Relaxed structures from a DFT study of RuCp2 adsorbed on amorphous Si3N4 with 4.3 NH2 and 4.3 NH per nm²

They can include metastable forms and reference structures, such as a clean host or a free molecule. Learned potentials proposed many of the starting structures, and made any amorphous part.

A slab (C10H38N46RuSi31), relaxed in r2SCAN+rVV10 with the first 39 atoms held:
126
Lattice="10.7284 0 0 0.5929 10.8538 0 0 0 30" pbc="T T F"
H 2.188 4.547 5
H 5.754 2.33 5.18
H 10.494 4.261 5.169
H 3.997 7.335 5.398
H 6.981 8.052 5.417
H 3.483 2.948 5.589
H 6.258 10.457 5.727
H 5.228 4.859 5.786
Si 1.007 4.577 5.898
H 1.956 8.568 6.009
H 10.335 1.802 6.179
N 3.734 6.919 6.282
Si 5.192 1.868 6.478
N 3.711 2.662 6.536
N 8.811 6.255 6.483
H 2.967 10.382 6.474
N 5.474 0.144 6.553
H 8.732 0.884 6.606
H 11.187 8.916 6.608
N 0.959 6.191 6.706
Si 7.428 7.49 6.714
N 8.138 0.096 6.828
Si 4.791 5.75 6.882
Si 2.231 7.385 6.867
N 10.335 8.554 7.019
N 1.193 3.546 7.276
Si 10.277 6.88 7.401
N 3.258 10.443 7.433
Si 10.619 2.415 7.501
N 6.178 6.616 7.522
Si 6.697 0.455 7.707
N 6.376 2.136 7.84
Si 2.889 3.427 7.774
Si 9.291 9.658 7.783
Si 8.696 4.95 7.914
N 7.897 8.588 7.904
N 9.094 3.269 7.985
N 3.942 4.813 8.137
N 2.371 7.853 8.543
Si 2.261 0.795 8.616
N 0.539 1.139 8.562
Si 3.484 9.261 8.629
Si 7.496 3.029 8.838
N 9.806 5.956 8.787
N 7.275 4.742 8.895
N 3.076 2.26 8.995
N 4.978 8.625 8.997
Si 6.636 8.918 9.037
Si 6.423 6.2 9.216
N 7.098 10.531 9.341
N 9.641 10.524 9.316
Si 3.916 5.098 9.822
N 3.426 10.559 9.808
Si 10.524 0.267 9.896
Si 1.962 7.069 10.098
N 7.031 7.593 10.101
N 5.012 6.283 10.248
N 2.289 5.347 10.264
N 7.787 2.459 10.46
Si 10.041 5.741 10.451
Si 8.418 10.345 10.508
Si 3.647 2.448 10.621
N 4.626 3.793 10.598
Si 4.701 7.944 10.614
N 0.97 9.679 10.597
N 10.529 4.113 10.845
N 11.106 7.058 10.752
N 3.034 7.992 11.14
N 4.737 1.27 11.239
N 10.474 1.349 11.273
Si 9.433 2.77 11.281
Si 4.376 10.707 11.264
Si 1.473 4.263 11.4
Si 10.636 8.58 11.409
N 8.958 8.868 11.371
Si 6.441 1.782 11.54
H 5.07 4.023 11.481
N 8.735 6.034 11.519
Si 7.915 7.516 11.546
N 2.217 2.689 11.577
N 5.258 9.278 11.588
Si 2.145 9.367 11.834
N 7.371 0.392 11.898
Si 1.264 1.397 12.23
H 8.507 5.291 12.171
N 2.941 10.831 12.319
H 5.785 9.126 12.442
H 7.789 10.665 12.706
N 6.179 2.871 12.833
N 8.989 3.193 12.91
N 1.646 4.998 12.946
N 0.854 8.824 12.861
H 1.419 5.979 13.022
N 7.038 7.654 13.039
H 6.914 3.448 13.211
H 6.339 6.944 13.224
H 8.567 2.427 13.426
H 5.365 2.774 13.417
H 9.817 3.467 13.431
H 0.892 8.217 13.666
N 0.775 1.842 13.829
H 1.326 4.479 13.753
H 9.829 6.112 13.882
H 7.644 7.726 13.854
H 9.38 9.793 13.865
H 10.705 1.33 14.184
H 1.522 1.768 14.508
C 9.312 9.784 14.943
C 9.768 6.146 14.961
H 7.582 5.842 15.347
H 7.123 9.552 15.364
H 0.729 9.999 15.522
H 1.173 6.423 15.596
C 8.576 6.007 15.736
C 8.132 9.647 15.737
C 10.428 9.891 15.828
C 10.862 6.31 15.866
Ru 9.465 7.962 16.143
C 8.931 6.087 17.117
C 8.519 9.669 17.113
C 10.344 6.274 17.198
C 9.938 9.822 17.169
H 8.251 6.011 17.952
H 7.855 9.589 17.96
H 10.921 6.369 18.105
H 10.535 9.874 18.067

A slab (C10H38N46RuSi31), relaxed in r2SCAN+rVV10 with the first 39 atoms held:
126
Lattice="10.7284 0 0 0.5929 10.8538 0 0 0 30" pbc="T T F"
H 2.188 4.547 5
H 5.754 2.33 5.18
H 10.494 4.261 5.169
H 3.997 7.335 5.398
H 6.981 8.052 5.417
H 3.483 2.948 5.589
H 6.258 10.457 5.727
H 5.228 4.859 5.786
Si 1.007 4.577 5.898
H 1.956 8.568 6.009
H 10.335 1.802 6.179
N 3.734 6.919 6.282
Si 5.192 1.868 6.478
N 3.711 2.662 6.536
N 8.811 6.255 6.483
H 2.967 10.382 6.474
N 5.474 0.144 6.553
H 8.732 0.884 6.606
H 11.187 8.916 6.608
N 0.959 6.191 6.706
Si 7.428 7.49 6.714
N 8.138 0.096 6.828
Si 4.791 5.75 6.882
Si 2.231 7.385 6.867
N 10.335 8.554 7.019
N 1.193 3.546 7.276
Si 10.277 6.88 7.401
N 3.258 10.443 7.433
Si 10.619 2.415 7.501
N 6.178 6.616 7.522
Si 6.697 0.455 7.707
N 6.376 2.136 7.84
Si 2.889 3.427 7.774
Si 9.291 9.658 7.783
Si 8.696 4.95 7.914
N 7.897 8.588 7.904
N 9.094 3.269 7.985
N 3.942 4.813 8.137
N 2.371 7.853 8.543
Si 2.262 0.795 8.616
N 0.54 1.14 8.561
Si 3.485 9.26 8.628
Si 7.496 3.029 8.838
N 9.803 5.961 8.788
N 7.274 4.741 8.894
N 3.08 2.26 8.994
N 4.978 8.625 8.998
Si 6.637 8.917 9.038
Si 6.421 6.199 9.216
N 7.098 10.531 9.343
N 9.639 10.527 9.313
Si 3.914 5.098 9.822
N 3.43 10.559 9.808
Si 10.523 0.268 9.891
Si 1.961 7.069 10.1
N 7.03 7.59 10.101
N 5.01 6.282 10.249
N 2.287 5.346 10.26
N 7.787 2.459 10.46
Si 10.041 5.744 10.45
Si 8.42 10.341 10.509
Si 3.652 2.445 10.62
N 4.626 3.793 10.599
Si 4.702 7.944 10.614
N 0.97 9.678 10.582
N 10.529 4.111 10.826
N 11.109 7.057 10.762
N 3.033 7.991 11.143
N 4.743 1.269 11.241
N 10.476 1.35 11.27
Si 9.435 2.773 11.274
Si 4.381 10.705 11.263
Si 1.468 4.255 11.388
Si 10.636 8.586 11.413
N 8.956 8.863 11.367
Si 6.449 1.776 11.544
H 5.074 4.026 11.479
N 8.736 6.031 11.521
Si 7.914 7.51 11.545
N 2.219 2.684 11.571
N 5.262 9.276 11.59
Si 2.14 9.374 11.823
N 7.384 0.39 11.901
Si 1.266 1.393 12.222
H 8.546 5.306 12.205
N 2.945 10.83 12.315
H 5.768 9.121 12.456
H 7.833 10.662 12.714
N 6.193 2.859 12.842
N 9.008 3.211 12.905
N 1.631 4.946 12.948
N 0.851 8.847 12.857
N 7.028 7.637 13.036
H 1.34 5.896 13.124
H 6.906 3.477 13.196
H 6.324 6.928 13.211
H 8.577 2.458 13.43
H 5.362 2.794 13.405
H 9.851 3.472 13.408
H 1.442 4.361 13.749
H 0.939 8.231 13.657
N 0.786 1.815 13.837
H 3.096 7.096 13.81
H 10.061 6.449 13.881
H 7.62 7.692 13.857
H 10.728 1.268 14.169
H 1.544 1.689 14.499
C 3.043 7.225 14.882
C 10.12 6.603 14.95
H 2.674 9.418 15.118
H 9.783 8.807 15.174
H 3.376 5.146 15.631
C 9.949 7.846 15.639
C 2.826 8.453 15.579
H 10.491 4.534 15.722
C 10.337 5.583 15.926
C 3.199 6.188 15.851
Ru 1.211 7.062 16.086
C 10.055 7.59 17.041
C 2.855 8.175 16.98
C 3.086 6.775 17.148
C 10.294 6.192 17.217
H 9.967 8.322 17.828
H 2.725 8.895 17.773
H 3.163 6.254 18.09
H 10.419 5.685 18.161

A slab (C10H38N46RuSi31), relaxed in r2SCAN+rVV10 with the first 39 atoms held:
126
Lattice="10.7284 0 0 0.5929 10.8538 0 0 0 30" pbc="T T F"
H 2.188 4.547 5
H 5.754 2.33 5.18
H 10.494 4.261 5.169
H 3.997 7.335 5.398
H 6.981 8.052 5.417
H 3.483 2.948 5.589
H 6.258 10.457 5.727
H 5.228 4.859 5.786
Si 1.007 4.577 5.898
H 1.956 8.568 6.009
H 10.335 1.802 6.179
N 3.734 6.919 6.282
Si 5.192 1.868 6.478
N 3.711 2.662 6.536
N 8.811 6.255 6.483
H 2.967 10.382 6.474
N 5.474 0.144 6.553
H 8.732 0.884 6.606
H 11.187 8.916 6.608
N 0.959 6.191 6.706
Si 7.428 7.49 6.714
N 8.138 0.096 6.828
Si 4.791 5.75 6.882
Si 2.231 7.385 6.867
N 10.335 8.554 7.019
N 1.193 3.546 7.276
Si 10.277 6.88 7.401
N 3.258 10.443 7.433
Si 10.619 2.415 7.501
N 6.178 6.616 7.522
Si 6.697 0.455 7.707
N 6.376 2.136 7.84
Si 2.889 3.427 7.774
Si 9.291 9.658 7.783
Si 8.696 4.95 7.914
N 7.897 8.588 7.904
N 9.094 3.269 7.985
N 3.942 4.813 8.137
N 2.371 7.853 8.543
Si 2.255 0.797 8.612
N 0.535 1.141 8.564
Si 3.474 9.263 8.64
Si 7.496 3.029 8.844
N 9.786 5.98 8.782
N 7.279 4.748 8.904
N 3.071 2.263 8.998
N 4.976 8.638 8.992
Si 6.626 8.928 9.01
Si 6.412 6.204 9.219
N 7.104 10.532 9.341
N 9.656 10.52 9.305
Si 3.927 5.076 9.828
N 3.399 10.566 9.812
Si 10.535 0.262 9.908
Si 2.001 7.068 10.118
N 6.951 7.638 10.142
N 5.005 6.271 10.242
N 2.317 5.336 10.312
Si 10.036 5.749 10.431
N 7.786 2.444 10.46
Si 8.439 10.291 10.484
Si 3.646 2.442 10.623
N 4.656 3.766 10.586
Si 4.784 7.95 10.632
N 0.958 9.666 10.617
N 10.505 4.104 10.75
N 0.405 7.033 10.754
N 3.081 8.015 11.143
N 4.719 1.248 11.243
N 10.486 1.35 11.284
Si 9.443 2.763 11.255
N 8.968 8.816 11.313
Si 4.322 10.702 11.286
Si 1.411 4.242 11.373
Si 10.641 8.546 11.415
Si 6.439 1.73 11.528
H 5.13 3.976 11.459
N 8.742 6.028 11.52
N 2.217 2.714 11.585
Si 7.901 7.494 11.574
N 5.224 9.288 11.696
Si 2.132 9.347 11.85
H 6.189 9.588 11.811
N 7.27 0.265 11.861
H 8.466 5.245 12.103
Si 1.287 1.409 12.286
N 2.904 10.816 12.331
N 6.261 2.814 12.828
H 8.183 10.831 12.772
N 9.07 3.257 12.886
N 0.852 8.771 12.877
N 1.164 4.833 12.989
H 4.746 5.482 12.972
H 0.677 5.721 13.03
H 7.025 3.399 13.133
N 7.068 7.506 13.06
H 6.303 8.135 13.242
H 9.882 3.736 13.27
H 8.822 2.508 13.522
H 5.538 2.697 13.518
H 1.992 4.902 13.569
H 6.939 6.648 13.581
H 0.971 8.076 13.6
N 1.007 1.779 13.926
C 4.331 5.515 13.969
H 0.746 2.713 14.198
H 3.786 3.373 14.412
H 4.364 7.707 14.426
H 0.642 1.069 14.542
H 8.137 5.027 14.579
C 3.849 4.403 14.733
C 4.127 6.701 14.739
C 7.626 5.087 15.529
Ru 5.472 5.354 15.82
H 7.125 2.944 15.95
C 3.349 4.908 15.975
C 3.525 6.325 15.979
H 7.678 7.271 16.003
C 7.104 3.977 16.262
C 7.398 6.271 16.295
H 2.91 4.317 16.764
H 3.25 6.996 16.778
C 6.559 4.475 17.486
C 6.741 5.892 17.505
H 6.092 3.885 18.259
H 6.435 6.559 18.296

A slab (C10H38N46RuSi31), relaxed in r2SCAN+rVV10 with the first 39 atoms held:
126
Lattice="10.7284 0 0 0.5929 10.8538 0 0 0 30" pbc="T T F"
H 2.188 4.547 5
H 5.754 2.33 5.18
H 10.494 4.261 5.169
H 3.997 7.335 5.398
H 6.981 8.052 5.417
H 3.483 2.948 5.589
H 6.258 10.457 5.727
H 5.228 4.859 5.786
Si 1.007 4.577 5.898
H 1.956 8.568 6.009
H 10.335 1.802 6.179
N 3.734 6.919 6.282
Si 5.192 1.868 6.478
N 3.711 2.662 6.536
N 8.811 6.255 6.483
H 2.967 10.382 6.474
N 5.474 0.144 6.553
H 8.732 0.884 6.606
H 11.187 8.916 6.608
N 0.959 6.191 6.706
Si 7.428 7.49 6.714
N 8.138 0.096 6.828
Si 4.791 5.75 6.882
Si 2.231 7.385 6.867
N 10.335 8.554 7.019
N 1.193 3.546 7.276
Si 10.277 6.88 7.401
N 3.258 10.443 7.433
Si 10.619 2.415 7.501
N 6.178 6.616 7.522
Si 6.697 0.455 7.707
N 6.376 2.136 7.84
Si 2.889 3.427 7.774
Si 9.291 9.658 7.783
Si 8.696 4.95 7.914
N 7.897 8.588 7.904
N 9.094 3.269 7.985
N 3.942 4.813 8.137
N 2.371 7.853 8.543
Si 2.262 0.794 8.616
N 0.54 1.139 8.56
Si 3.484 9.26 8.629
Si 7.496 3.029 8.838
N 9.803 5.96 8.788
N 7.274 4.741 8.893
N 3.08 2.259 8.994
N 4.978 8.625 8.999
Si 6.637 8.917 9.039
Si 6.422 6.199 9.216
N 7.098 10.531 9.343
N 9.639 10.526 9.314
Si 3.914 5.098 9.822
N 3.429 10.559 9.808
Si 10.522 0.268 9.891
Si 1.96 7.069 10.1
N 7.031 7.589 10.1
N 5.01 6.282 10.249
N 2.287 5.346 10.259
N 7.787 2.46 10.46
Si 10.041 5.744 10.451
Si 8.42 10.341 10.509
Si 3.653 2.444 10.62
N 4.626 3.793 10.599
Si 4.701 7.944 10.614
N 0.969 9.678 10.583
N 10.53 4.112 10.83
N 11.108 7.058 10.763
N 3.032 7.991 11.144
N 4.743 1.269 11.241
N 10.475 1.35 11.27
Si 9.435 2.773 11.274
Si 4.381 10.705 11.263
Si 1.471 4.256 11.39
Si 10.635 8.586 11.414
N 8.954 8.863 11.368
Si 6.449 1.777 11.544
H 5.074 4.027 11.479
N 8.735 6.029 11.519
Si 7.914 7.509 11.545
N 2.218 2.684 11.571
N 5.262 9.275 11.59
Si 2.139 9.375 11.824
N 7.384 0.391 11.901
Si 1.266 1.393 12.222
H 8.544 5.304 12.202
N 2.945 10.831 12.315
H 5.765 9.121 12.458
H 7.832 10.662 12.714
N 6.193 2.86 12.842
N 9.007 3.209 12.905
N 1.643 4.948 12.948
N 0.85 8.847 12.858
N 7.024 7.629 13.035
H 1.364 5.902 13.122
H 6.906 3.477 13.196
H 6.319 6.92 13.202
H 8.573 2.455 13.428
H 5.36 2.796 13.403
H 9.851 3.466 13.41
H 0.936 8.23 13.657
N 0.783 1.813 13.836
H 1.447 4.367 13.751
H 10.063 6.442 13.845
H 3.087 7.143 13.832
H 7.617 7.672 13.857
H 10.722 1.268 14.163
H 1.537 1.684 14.501
C 10.103 6.593 14.915
C 3.018 7.244 14.906
H 9.764 8.796 15.138
H 2.638 9.429 15.191
H 3.348 5.148 15.607
C 9.92 7.834 15.604
C 2.789 8.454 15.632
H 10.459 4.521 15.687
C 10.302 5.57 15.891
C 3.165 6.183 15.851
Ru 1.173 7.048 16.083
C 10.002 7.574 17.007
C 2.801 8.141 17.025
C 10.238 6.175 17.183
C 3.035 6.737 17.161
H 9.906 8.304 17.795
H 2.66 8.841 17.834
H 10.35 5.666 18.128
H 3.102 6.193 18.09
